Relaxed surfaces of Rh2Ni12O15 (C2/m)

Miller indices refer to the conventional cell with roughly a = 5.1 Å, b = 8.9 Å, c = 12.2 Å, beta = 98.1°. A slab's termination, or an adsorbate's site, needn't be the most stable one. Unless it was free, the lattice is the bulk crystal's, which may come from another functional.

A (10-2) slab (48 Ni, 60 O and 8 Rh atoms), relaxed in r2SCAN+U:
116
Lattice="8.9124 0 0 0 14.8134 0 0 0 20.9345" pbc="T T F"
O 8.908 5.884 5.805
Rh 1.506 4.472 6.006
Rh 7.402 4.472 6.011
Ni 4.453 7.427 6.026
Ni 1.479 1.403 6.115
Ni 7.428 1.403 6.116
Ni 4.454 1.564 6.073
O 2.818 2.82 6.071
O 6.09 2.82 6.073
O 8.91 3.029 6.12
O 2.824 6.084 6.122
O 6.086 6.082 6.133
Ni 1.421 7.474 6.14
Ni 7.493 7.471 6.143
O -0.001 8.93 6.109
O 2.98 8.938 6.097
O 5.932 8.934 6.096
Ni 1.496 10.401 6.135
Ni 4.454 10.393 6.129
Ni 7.416 10.402 6.131
O 0 11.866 6.111
O 2.97 11.868 6.118
O 5.937 11.868 6.116
Ni 1.49 13.323 6.131
Ni 4.454 13.346 6.127
Ni 7.419 13.322 6.131
O 2.982 14.796 6.104
O 5.926 14.795 6.105
O 8.91 14.791 6.1
O 1.6 4.41 8
O 7.305 4.411 8.007
O 4.452 7.36 8.02
Ni 2.998 2.957 8.087
Ni 5.908 2.958 8.088
Rh 2.957 5.965 8.14
Rh 5.948 5.966 8.147
Ni 2.969 0.021 8.16
Ni 5.938 0.021 8.16
Ni 8.91 0.015 8.177
O 1.458 1.502 8.185
O 4.453 1.495 8.153
O 7.448 1.502 8.185
Ni 8.909 3.008 8.156
O 1.604 7.52 8.199
O 7.316 7.513 8.208
Ni 8.911 8.924 8.161
Ni 2.998 8.954 8.191
Ni 5.904 8.952 8.174
O 1.476 10.417 8.193
O 4.448 10.413 8.207
O 7.436 10.421 8.182
Ni -0.001 11.877 8.185
Ni 2.968 11.882 8.19
Ni 5.94 11.882 8.188
O 1.483 13.358 8.197
O 4.453 13.362 8.189
O 7.426 13.358 8.196
O 4.455 4.531 8.264
Ni 4.453 1.528 10.246
O 2.955 3.005 10.237
O 5.951 3.012 10.239
O 8.905 3.027 10.229
O 2.839 5.867 10.249
O 8.911 8.863 10.163
O 2.863 8.984 10.241
O 6.066 9.014 10.238
O 2.969 0.044 10.262
O 5.939 0.046 10.261
O 8.91 0.039 10.271
Ni 1.483 1.514 10.252
Ni 7.421 1.516 10.252
Ni 1.443 4.464 10.271
Ni 4.448 4.486 10.259
Ni 7.458 4.472 10.273
O 6.059 5.885 10.259
Rh 1.494 7.439 10.29
Rh 7.404 7.458 10.293
Ni 1.47 10.424 10.33
Ni 4.462 10.353 10.297
Ni 7.444 10.436 10.323
O 0.008 11.889 10.319
O 2.989 11.887 10.282
O 5.917 11.902 10.274
Ni 1.485 13.369 10.285
Ni 4.454 13.377 10.267
Ni 7.427 13.371 10.283
O 8.898 6.014 10.441
Ni 8.911 0.046 12.319
Ni 2.963 0.073 12.311
Ni 5.945 0.075 12.311
O 1.478 1.535 12.325
O 4.453 1.549 12.319
O 7.426 1.544 12.326
Ni 2.957 2.998 12.295
Ni 5.945 3.003 12.297
Ni 8.906 3.003 12.312
O 1.469 4.457 12.347
O 4.455 4.491 12.33
Ni 3.01 5.928 12.301
Ni 5.873 5.924 12.292
O 1.606 7.319 12.318
O 7.225 7.398 12.304
Ni 2.984 11.987 12.336
Ni 5.929 11.987 12.328
O 7.421 4.497 12.354
Ni 0.01 5.98 12.418
O 4.475 10.405 12.373
O 1.659 10.523 12.386
O 7.277 10.518 12.362
Ni 8.911 11.841 12.365
O 1.468 13.396 12.354
O 4.456 13.428 12.353
O 7.442 13.4 12.35
Rh 2.926 8.948 12.512
Rh 5.98 8.947 12.53
O 4.375 7.59 12.629

A (10-2) slab with H2O added as an adsorbate (2 H, 48 Ni, 61 O and 8 Rh atoms, net moment 2 μB), relaxed in r2SCAN+U with the first 29 atoms held:
119
Lattice="8.9124 0 0 0 14.8134 0 0 0 20.9345" pbc="T T F"
O 8.908 5.884 5.805
Rh 1.506 4.472 6.006
Rh 7.402 4.472 6.011
Ni 4.453 7.427 6.026
Ni 1.479 1.403 6.115
Ni 7.428 1.403 6.116
Ni 4.454 1.564 6.073
O 2.818 2.82 6.071
O 6.09 2.82 6.073
O 8.91 3.029 6.12
O 2.824 6.084 6.122
O 6.086 6.082 6.133
Ni 1.421 7.474 6.14
Ni 7.493 7.471 6.143
O -0.001 8.93 6.109
O 2.98 8.938 6.097
O 5.932 8.934 6.096
Ni 1.496 10.401 6.135
Ni 4.454 10.393 6.129
Ni 7.416 10.402 6.131
O 0 11.866 6.111
O 2.97 11.868 6.118
O 5.937 11.868 6.116
Ni 1.49 13.323 6.131
Ni 4.454 13.346 6.127
Ni 7.419 13.322 6.131
O 2.982 14.796 6.104
O 5.926 14.795 6.105
O 8.91 14.791 6.1
O 1.599 4.411 7.999
O 7.302 4.413 8.004
O 4.447 7.367 8.022
Ni 2.996 2.958 8.087
Ni 5.906 2.959 8.088
Rh 2.955 5.964 8.141
Rh 5.949 5.967 8.147
Ni 2.967 0.023 8.159
Ni 5.937 0.023 8.159
Ni 8.908 0.016 8.176
O 1.456 1.502 8.183
O 4.452 1.495 8.151
O 7.447 1.503 8.184
Ni 8.908 3.01 8.156
O 1.615 7.533 8.201
O 7.319 7.514 8.201
Ni 0 8.925 8.164
Ni 3.013 8.946 8.181
Ni 5.91 8.952 8.173
O 1.494 10.401 8.212
O 4.441 10.406 8.214
O 7.438 10.424 8.181
Ni 0.001 11.874 8.188
Ni 2.967 11.883 8.192
Ni 5.94 11.883 8.187
O 1.481 13.356 8.196
O 4.452 13.361 8.187
O 7.425 13.357 8.194
O 4.453 4.533 8.263
Ni 4.45 1.533 10.244
O 2.95 3.006 10.231
O 5.949 3.012 10.233
O 8.902 3.031 10.225
O 2.834 5.869 10.245
O 6.063 5.886 10.248
O 8.91 8.871 10.166
O 6.057 9.021 10.229
O 2.965 0.047 10.258
O 5.935 0.049 10.258
O 8.905 0.043 10.267
Ni 1.479 1.519 10.25
Ni 7.418 1.521 10.25
Ni 1.441 4.466 10.273
Ni 4.446 4.487 10.258
Ni 7.455 4.475 10.274
Rh 1.489 7.439 10.29
Rh 7.402 7.464 10.291
Ni 4.463 10.366 10.298
Ni 7.437 10.438 10.328
O -0.001 11.897 10.312
O 2.986 11.89 10.281
O 5.909 11.907 10.271
Ni 1.479 13.376 10.284
Ni 4.449 13.384 10.265
Ni 7.421 13.377 10.28
O 8.897 6.025 10.431
O 2.869 8.979 10.424
Ni 1.461 10.43 10.353
Ni 2.957 0.087 12.308
Ni 5.939 0.086 12.308
Ni 8.904 0.06 12.316
O 1.472 1.546 12.323
O 7.421 1.549 12.325
O 4.449 1.55 12.316
Ni 2.953 3.01 12.292
Ni 5.941 3.016 12.294
Ni 8.901 3.016 12.311
O 1.462 4.471 12.344
O 4.448 4.47 12.316
O 7.422 4.502 12.347
Ni 3.029 5.944 12.302
Ni 5.843 5.954 12.283
O 1.616 7.339 12.308
O 7.238 7.411 12.298
Ni 2.97 12.006 12.327
Ni 5.92 11.995 12.322
O 7.432 13.408 12.348
Ni 0 5.984 12.412
O 4.435 10.401 12.394
O 7.247 10.526 12.364
O 1.623 10.572 12.428
Ni 8.889 11.854 12.359
O 1.461 13.419 12.352
O 4.452 13.433 12.352
Rh 2.931 8.93 12.455
Rh 5.947 8.922 12.521
O 4.442 7.466 12.675
H 2.039 9.837 14.43
O 2.702 9.131 14.556
H 3.505 9.57 14.863

A (10-2) slab with H2O added as an adsorbate (2 H, 48 Ni, 61 O and 8 Rh atoms), relaxed in r2SCAN+U with the first 29 atoms held:
119
Lattice="8.9124 0 0 0 14.8134 0 0 0 20.9345" pbc="T T F"
O 8.908 5.884 5.805
Rh 1.506 4.472 6.006
Rh 7.402 4.472 6.011
Ni 4.453 7.427 6.026
Ni 1.479 1.403 6.115
Ni 7.428 1.403 6.116
Ni 4.454 1.564 6.073
O 2.818 2.82 6.071
O 6.09 2.82 6.073
O 8.91 3.029 6.12
O 2.824 6.084 6.122
O 6.086 6.082 6.133
Ni 1.421 7.474 6.14
Ni 7.493 7.471 6.143
O -0.001 8.93 6.109
O 2.98 8.938 6.097
O 5.932 8.934 6.096
Ni 1.496 10.401 6.135
Ni 4.454 10.393 6.129
Ni 7.416 10.402 6.131
O 0 11.866 6.111
O 2.97 11.868 6.118
O 5.937 11.868 6.116
Ni 1.49 13.323 6.131
Ni 4.454 13.346 6.127
Ni 7.419 13.322 6.131
O 2.982 14.796 6.104
O 5.926 14.795 6.105
O 8.91 14.791 6.1
O 1.6 4.41 7.998
O 7.306 4.411 8.004
O 4.452 7.361 8.02
O 4.454 1.496 8.15
Ni 2.998 2.957 8.085
Ni 5.908 2.958 8.087
Rh 2.956 5.966 8.14
Rh 5.949 5.966 8.147
Ni 2.97 0.021 8.159
Ni 5.939 0.021 8.159
Ni 8.91 0.015 8.177
O 1.459 1.503 8.183
O 7.449 1.502 8.184
Ni 8.909 3.007 8.155
O 1.604 7.522 8.2
O 7.317 7.514 8.208
Ni 8.911 8.926 8.164
Ni 2.997 8.954 8.19
Ni 5.905 8.952 8.174
O 1.475 10.417 8.196
O 4.449 10.412 8.207
O 7.437 10.421 8.188
Ni 2.968 11.882 8.189
Ni 5.942 11.88 8.189
Ni 8.911 11.878 8.191
O 1.483 13.358 8.196
O 4.455 13.359 8.189
O 7.427 13.357 8.196
O 4.455 4.532 8.262
Ni 1.485 1.514 10.249
Ni 4.455 1.529 10.242
Ni 7.422 1.516 10.249
O 2.955 3.006 10.233
O 5.951 3.012 10.236
O 8.905 3.027 10.226
O 2.838 5.866 10.246
O 8.911 8.864 10.17
O 2.863 8.986 10.24
O 6.067 9.012 10.24
O 2.974 0.047 10.255
O 5.937 0.049 10.255
O 8.911 0.042 10.269
Ni 1.443 4.462 10.267
Ni 4.448 4.484 10.257
Ni 7.458 4.471 10.271
O 6.06 5.883 10.256
Rh 1.494 7.437 10.291
Rh 7.405 7.455 10.293
Ni 1.468 10.426 10.336
Ni 4.463 10.354 10.293
Ni 7.449 10.434 10.34
O 0.009 11.894 10.339
O 2.989 11.883 10.281
O 5.921 11.896 10.28
Ni 1.488 13.373 10.282
Ni 4.457 13.378 10.264
Ni 7.426 13.373 10.281
O 8.899 6.013 10.44
Ni 0 0.053 12.318
Ni 2.967 0.078 12.308
Ni 5.947 0.079 12.308
O 1.478 1.538 12.321
O 4.455 1.549 12.316
O 7.429 1.546 12.323
Ni 2.958 2.995 12.294
Ni 5.945 3 12.295
Ni 8.906 3.002 12.31
O 1.467 4.454 12.345
O 4.454 4.478 12.326
Ni 3.005 5.912 12.299
Ni 5.874 5.912 12.291
O 1.607 7.315 12.319
O 7.228 7.387 12.305
Ni 2.997 11.991 12.33
Ni 5.926 11.991 12.329
O 1.495 13.418 12.341
O 4.461 13.427 12.347
O 7.425 13.418 12.339
O 7.422 4.493 12.352
Ni 0.008 5.973 12.417
O 4.47 10.398 12.371
O 1.705 10.491 12.399
O 7.23 10.473 12.396
Ni 0.011 11.905 12.41
Rh 2.954 8.923 12.504
Rh 5.945 8.913 12.519
O 4.377 7.534 12.616
H 8.123 10.688 14.129
H 0.732 10.668 14.227
O 8.88 11.246 14.396

A (10-2) slab with H2O added as an adsorbate (2 H, 48 Ni, 61 O and 8 Rh atoms), relaxed in r2SCAN+U with the first 29 atoms held:
119
Lattice="8.9124 0 0 0 14.8134 0 0 0 20.9345" pbc="T T F"
O 8.908 5.884 5.805
Rh 1.506 4.472 6.006
Rh 7.402 4.472 6.011
Ni 4.453 7.427 6.026
Ni 1.479 1.403 6.115
Ni 7.428 1.403 6.116
Ni 4.454 1.564 6.073
O 2.818 2.82 6.071
O 6.09 2.82 6.073
O 8.91 3.029 6.12
O 2.824 6.084 6.122
O 6.086 6.082 6.133
Ni 1.421 7.474 6.14
Ni 7.493 7.471 6.143
O -0.001 8.93 6.109
O 2.98 8.938 6.097
O 5.932 8.934 6.096
Ni 1.496 10.401 6.135
Ni 4.454 10.393 6.129
Ni 7.416 10.402 6.131
O 0 11.866 6.111
O 2.97 11.868 6.118
O 5.937 11.868 6.116
Ni 1.49 13.323 6.131
Ni 4.454 13.346 6.127
Ni 7.419 13.322 6.131
O 2.982 14.796 6.104
O 5.926 14.795 6.105
O 8.91 14.791 6.1
O 1.6 4.411 8.003
O 7.305 4.412 8.011
O 4.453 7.362 8.02
Ni 2.997 2.958 8.086
Ni 5.908 2.958 8.088
Rh 2.956 5.966 8.142
Rh 5.949 5.967 8.149
Ni 2.969 0.022 8.159
Ni 5.938 0.022 8.159
Ni 8.91 0.016 8.176
O 1.458 1.503 8.184
O 4.453 1.495 8.15
O 7.448 1.503 8.184
Ni 8.909 3.01 8.157
O 1.6 7.519 8.204
O 7.319 7.511 8.216
Ni 8.911 8.923 8.165
Ni 2.996 8.953 8.19
Ni 5.905 8.95 8.175
O 1.476 10.416 8.193
O 4.449 10.412 8.206
O 7.436 10.419 8.184
Ni 2.967 11.883 8.188
Ni 5.941 11.883 8.187
Ni 8.911 11.877 8.185
O 1.482 13.358 8.196
O 4.454 13.361 8.188
O 7.427 13.358 8.195
O 4.454 4.534 8.261
Ni 1.482 1.516 10.25
Ni 4.453 1.529 10.243
O 2.956 3.005 10.231
O 5.947 3.011 10.232
O 8.904 3.026 10.229
O 2.841 5.872 10.25
O 0 8.865 10.172
O 2.865 8.989 10.237
O 6.067 9.018 10.244
O 2.968 0.045 10.259
O 5.94 0.047 10.259
O 8.909 0.039 10.268
Ni 7.421 1.518 10.25
Ni 1.441 4.466 10.275
Ni 4.446 4.485 10.255
Ni 7.459 4.475 10.277
O 6.058 5.89 10.259
Rh 1.495 7.442 10.298
Rh 7.404 7.461 10.302
Ni 1.471 10.429 10.329
Ni 4.462 10.365 10.291
Ni 7.447 10.438 10.325
O 0.008 11.891 10.317
O 2.987 11.891 10.279
O 5.919 11.905 10.273
Ni 1.484 13.373 10.283
Ni 4.454 13.381 10.265
Ni 7.427 13.374 10.281
O 8.9 6.01 10.475
Ni 2.962 0.078 12.31
Ni 5.945 0.079 12.309
Ni 8.91 0.051 12.317
O 1.476 1.534 12.322
O 4.452 1.549 12.317
O 7.427 1.54 12.324
Ni 2.956 2.996 12.293
Ni 5.943 3 12.293
Ni 8.905 3.006 12.313
O 1.487 4.444 12.342
O 4.45 4.491 12.325
O 7.398 4.475 12.345
Ni 3.01 5.922 12.298
Ni 5.867 5.914 12.285
O 1.637 7.347 12.328
O 7.19 7.417 12.318
Ni 2.983 11.998 12.334
Ni 5.931 11.998 12.327
O 7.444 13.402 12.349
O 4.47 10.437 12.371
O 1.66 10.53 12.388
O 7.278 10.521 12.368
Ni 8.911 11.851 12.362
O 1.467 13.401 12.353
O 4.457 13.436 12.351
Ni 0.006 5.963 12.471
Rh 2.941 8.962 12.502
Rh 5.955 8.969 12.526
O 4.377 7.602 12.633
H 0.724 7.23 14.327
H 8.12 7.19 14.378
O 8.897 6.62 14.477

A (10-2) slab with H2O added as an adsorbate (2 H, 48 Ni, 61 O and 8 Rh atoms, net moment 2 μB), relaxed in r2SCAN+U with the first 29 atoms held:
119
Lattice="8.9124 0 0 0 14.8134 0 0 0 20.9345" pbc="T T F"
O 8.908 5.884 5.805
Rh 1.506 4.472 6.006
Rh 7.402 4.472 6.011
Ni 4.453 7.427 6.026
Ni 1.479 1.403 6.115
Ni 7.428 1.403 6.116
Ni 4.454 1.564 6.073
O 2.818 2.82 6.071
O 6.09 2.82 6.073
O 8.91 3.029 6.12
O 2.824 6.084 6.122
O 6.086 6.082 6.133
Ni 1.421 7.474 6.14
Ni 7.493 7.471 6.143
O -0.001 8.93 6.109
O 2.98 8.938 6.097
O 5.932 8.934 6.096
Ni 1.496 10.401 6.135
Ni 4.454 10.393 6.129
Ni 7.416 10.402 6.131
O 0 11.866 6.111
O 2.97 11.868 6.118
O 5.937 11.868 6.116
Ni 1.49 13.323 6.131
Ni 4.454 13.346 6.127
Ni 7.419 13.322 6.131
O 2.982 14.796 6.104
O 5.926 14.795 6.105
O 8.91 14.791 6.1
O 1.602 4.41 7.999
O 7.307 4.411 8.004
O 4.453 7.363 8.021
O 4.453 1.494 8.15
Ni 3 2.96 8.086
Ni 5.908 2.96 8.087
Rh 2.959 5.964 8.139
Rh 5.953 5.967 8.146
Ni 2.967 0.023 8.16
Ni 5.936 0.023 8.159
Ni 8.91 0.017 8.176
O 1.459 1.501 8.183
O 7.448 1.501 8.183
Ni 8.91 3.01 8.154
O 1.607 7.526 8.196
O 7.312 7.521 8.196
Ni 3.013 8.944 8.193
Ni 8.91 8.916 8.164
Ni 5.907 8.951 8.178
O 1.486 10.414 8.202
O 4.447 10.415 8.215
O 7.437 10.422 8.192
Ni 2.966 11.883 8.196
Ni 5.94 11.882 8.19
Ni 8.909 11.877 8.186
O 1.482 13.353 8.199
O 4.447 13.357 8.194
O 7.426 13.357 8.195
O 4.457 4.53 8.263
Ni 1.484 1.521 10.248
Ni 4.452 1.535 10.241
Ni 7.42 1.523 10.247
O 2.958 3.008 10.232
O 5.952 3.011 10.232
O 8.91 3.025 10.222
O 2.85 5.866 10.245
O 6.075 5.882 10.249
O 0.016 8.878 10.17
O 2.966 0.045 10.259
O 5.932 0.05 10.254
O 8.907 0.041 10.266
Ni 1.446 4.466 10.269
Ni 4.459 4.49 10.256
Ni 7.467 4.472 10.271
Rh 1.506 7.434 10.29
Rh 7.418 7.451 10.293
O 2.865 9 10.329
O 6.065 9.009 10.258
Ni 1.451 10.407 10.295
Ni 4.46 10.373 10.303
Ni 7.439 10.43 10.338
O 0.009 11.879 10.324
O 2.948 11.873 10.322
O 5.915 11.911 10.277
Ni 1.479 13.377 10.29
Ni 4.443 13.381 10.269
Ni 7.417 13.384 10.275
O 0.003 6.014 10.436
Ni 2.956 0.098 12.31
Ni 5.936 0.101 12.306
Ni 8.906 0.082 12.316
O 1.478 1.549 12.32
O 4.451 1.561 12.315
O 7.425 1.552 12.319
Ni 2.961 3.008 12.293
Ni 5.95 3.016 12.294
Ni 8.908 3.019 12.311
O 1.477 4.462 12.343
O 4.462 4.495 12.323
O 7.435 4.47 12.344
Ni 3.013 5.892 12.3
Ni 5.907 5.933 12.291
O 1.68 7.312 12.303
O 7.298 7.332 12.319
Ni 5.916 12.009 12.336
O 7.422 13.446 12.342
O 4.445 13.451 12.349
Ni 0.005 6.007 12.424
O 4.429 10.461 12.363
O 7.274 10.596 12.417
Ni 8.84 11.942 12.364
Ni 2.998 12.026 12.373
O 1.463 13.423 12.36
Rh 3.003 8.899 12.463
Rh 5.997 8.972 12.516
O 4.548 7.644 12.568
O 1.551 10.596 12.584
H 1.483 10.223 13.489
O 2.743 9.032 14.404
H 3.534 9.445 14.772

A (10-2) slab with H2O added as an adsorbate (2 H, 48 Ni, 61 O and 8 Rh atoms, net moment 2 μB), relaxed in r2SCAN+U with the first 29 atoms held:
119
Lattice="8.9124 0 0 0 14.8134 0 0 0 20.9345" pbc="T T F"
O 8.908 5.884 5.805
Rh 1.506 4.472 6.006
Rh 7.402 4.472 6.011
Ni 4.453 7.427 6.026
Ni 1.479 1.403 6.115
Ni 7.428 1.403 6.116
Ni 4.454 1.564 6.073
O 2.818 2.82 6.071
O 6.09 2.82 6.073
O 8.91 3.029 6.12
O 2.824 6.084 6.122
O 6.086 6.082 6.133
Ni 1.421 7.474 6.14
Ni 7.493 7.471 6.143
O -0.001 8.93 6.109
O 2.98 8.938 6.097
O 5.932 8.934 6.096
Ni 1.496 10.401 6.135
Ni 4.454 10.393 6.129
Ni 7.416 10.402 6.131
O 0 11.866 6.111
O 2.97 11.868 6.118
O 5.937 11.868 6.116
Ni 1.49 13.323 6.131
Ni 4.454 13.346 6.127
Ni 7.419 13.322 6.131
O 2.982 14.796 6.104
O 5.926 14.795 6.105
O 8.91 14.791 6.1
O 1.606 4.413 7.998
O 7.307 4.41 8.004
O 4.459 7.368 8.023
O 4.455 1.494 8.15
Ni 3.001 2.959 8.086
Ni 5.909 2.958 8.088
Rh 2.959 5.967 8.14
Rh 5.95 5.965 8.146
Ni -0.001 0.016 8.175
Ni 2.971 0.023 8.159
Ni 5.94 0.022 8.159
O 1.461 1.503 8.182
O 7.45 1.501 8.183
Ni 8.911 3.008 8.154
O 1.602 7.522 8.194
O 7.295 7.533 8.206
Ni 5.898 8.946 8.177
Ni 8.909 8.922 8.167
Ni 2.994 8.954 8.188
O 1.474 10.42 8.19
O 4.462 10.4 8.215
O 7.416 10.402 8.208
Ni 2.967 11.883 8.187
Ni 5.942 11.883 8.19
Ni 8.908 11.874 8.188
O 1.483 13.356 8.194
O 4.455 13.359 8.188
O 7.428 13.355 8.195
O 4.455 4.531 8.264
Ni 1.488 1.519 10.249
Ni 4.456 1.532 10.243
Ni 7.426 1.519 10.249
O 0 3.026 10.222
O 2.959 3.008 10.232
O 5.953 3.008 10.233
O 2.843 5.872 10.241
O 0 8.874 10.169
O 2.868 8.999 10.229
O 0.002 0.042 10.265
O 2.972 0.047 10.256
O 5.942 0.047 10.256
Ni 1.447 4.467 10.269
Ni 4.455 4.489 10.259
Ni 7.465 4.466 10.272
O 6.068 5.873 10.251
Rh 1.501 7.445 10.29
Rh 7.416 7.439 10.294
Ni 1.471 10.428 10.332
Ni 4.451 10.374 10.295
O 0.006 11.891 10.311
O 2.99 11.898 10.272
O 5.926 11.895 10.275
Ni 1.486 13.377 10.28
Ni 4.458 13.384 10.264
Ni 7.431 13.377 10.282
O 0 6.018 10.426
O 6.047 8.988 10.417
Ni 7.454 10.433 10.351
Ni 0.004 0.059 12.314
Ni 2.967 0.086 12.307
Ni 5.95 0.089 12.306
O 1.485 1.542 12.322
O 7.432 1.545 12.322
O 4.457 1.556 12.316
Ni 0.001 3.012 12.309
Ni 2.962 3.009 12.293
Ni 5.951 3.008 12.293
O 1.477 4.465 12.342
O 4.458 4.493 12.326
O 7.436 4.469 12.345
Ni 3.018 5.932 12.291
Ni 5.893 5.92 12.296
O 1.624 7.328 12.316
O 7.266 7.325 12.317
Ni 2.989 12.002 12.325
Ni 5.939 12.013 12.323
O 1.474 13.409 12.349
O 4.457 13.443 12.35
O 7.448 13.424 12.348
Ni 0.003 6 12.416
Rh 5.977 8.952 12.445
O 4.485 10.43 12.369
O 1.664 10.541 12.389
O 7.295 10.583 12.43
Ni 0.017 11.853 12.36
Rh 2.939 8.954 12.497
O 4.388 7.607 12.553
H 6.891 9.845 14.421
O 6.18 9.187 14.548
H 5.4 9.694 14.813

A (10-2) slab with NH3 added as an adsorbate (3 H, 1 N, 48 Ni, 60 O and 8 Rh atoms, net moment 2 μB), relaxed in r2SCAN+U with the first 29 atoms held:
120
Lattice="8.9124 0 0 0 14.8134 0 0 0 20.9345" pbc="T T F"
O 8.908 5.884 5.805
Rh 1.506 4.472 6.006
Rh 7.402 4.472 6.011
Ni 4.453 7.427 6.026
Ni 1.479 1.403 6.115
Ni 7.428 1.403 6.116
Ni 4.454 1.564 6.073
O 2.818 2.82 6.071
O 6.09 2.82 6.073
O 8.91 3.029 6.12
O 2.824 6.084 6.122
O 6.086 6.082 6.133
Ni 1.421 7.474 6.14
Ni 7.493 7.471 6.143
O -0.001 8.93 6.109
O 2.98 8.938 6.097
O 5.932 8.934 6.096
Ni 1.496 10.401 6.135
Ni 4.454 10.393 6.129
Ni 7.416 10.402 6.131
O 0 11.866 6.111
O 2.97 11.868 6.118
O 5.937 11.868 6.116
Ni 1.49 13.323 6.131
Ni 4.454 13.346 6.127
Ni 7.419 13.322 6.131
O 2.982 14.796 6.104
O 5.926 14.795 6.105
O 8.91 14.791 6.1
O 1.599 4.41 8
O 7.303 4.411 8.005
O 4.449 7.364 8.022
Ni 2.997 2.957 8.086
Ni 5.907 2.958 8.087
Rh 2.956 5.965 8.142
Rh 5.949 5.966 8.147
Ni 2.968 0.022 8.159
Ni 5.938 0.022 8.159
Ni 8.909 0.015 8.176
O 1.457 1.502 8.184
O 4.452 1.495 8.151
O 7.448 1.503 8.184
Ni 8.908 3.008 8.155
O 1.612 7.53 8.211
O 7.317 7.512 8.204
Ni 0 8.924 8.164
Ni 3.011 8.949 8.195
Ni 5.908 8.951 8.173
O 1.488 10.405 8.201
O 4.446 10.408 8.211
O 7.437 10.422 8.182
Ni 0 11.874 8.187
Ni 2.968 11.884 8.189
Ni 5.941 11.882 8.187
O 1.481 13.358 8.195
O 4.454 13.363 8.186
O 7.425 13.358 8.194
O 4.453 4.531 8.262
Ni 1.481 1.516 10.25
Ni 4.451 1.529 10.244
O 2.951 3.005 10.232
O 5.95 3.009 10.234
O 8.904 3.029 10.226
O 2.835 5.869 10.247
O 8.906 8.865 10.166
O 6.058 9.014 10.234
O 2.966 0.047 10.258
O 5.937 0.048 10.259
O 8.906 0.042 10.268
Ni 7.42 1.518 10.25
Ni 1.442 4.465 10.27
Ni 4.448 4.484 10.257
Ni 7.455 4.472 10.272
O 6.06 5.881 10.252
Rh 1.49 7.442 10.296
Rh 7.402 7.46 10.291
Ni 1.464 10.434 10.338
Ni 4.462 10.365 10.294
Ni 7.439 10.433 10.328
O 2.995 11.9 10.27
O 5.912 11.904 10.272
O 8.908 11.899 10.31
Ni 1.48 13.374 10.281
Ni 4.452 13.383 10.264
Ni 7.423 13.374 10.281
O 8.899 6.02 10.431
O 2.866 8.991 10.387
Ni 2.959 0.079 12.307
Ni 5.942 0.078 12.308
Ni 8.906 0.051 12.315
O 1.474 1.542 12.325
O 4.45 1.545 12.319
O 7.423 1.544 12.327
Ni 2.955 3.002 12.291
Ni 5.943 3.007 12.292
Ni 8.903 3.009 12.309
O 1.464 4.468 12.347
O 4.45 4.462 12.32
O 7.424 4.495 12.35
Ni 3.031 5.932 12.292
Ni 5.851 5.944 12.287
O 1.623 7.338 12.328
O 7.242 7.407 12.303
Ni 2.969 11.997 12.318
Ni 5.923 11.991 12.323
Ni 8.911 5.976 12.406
O 4.443 10.402 12.385
O 7.247 10.514 12.365
O 1.633 10.564 12.369
Ni 8.901 11.839 12.357
O 1.462 13.414 12.35
O 4.454 13.429 12.356
O 7.436 13.401 12.352
Rh 2.94 8.93 12.475
Rh 5.947 8.92 12.525
O 4.444 7.438 12.723
N 2.9 8.908 14.517
H 3.546 8.174 14.8
H 1.962 8.701 14.846
H 3.202 9.794 14.907
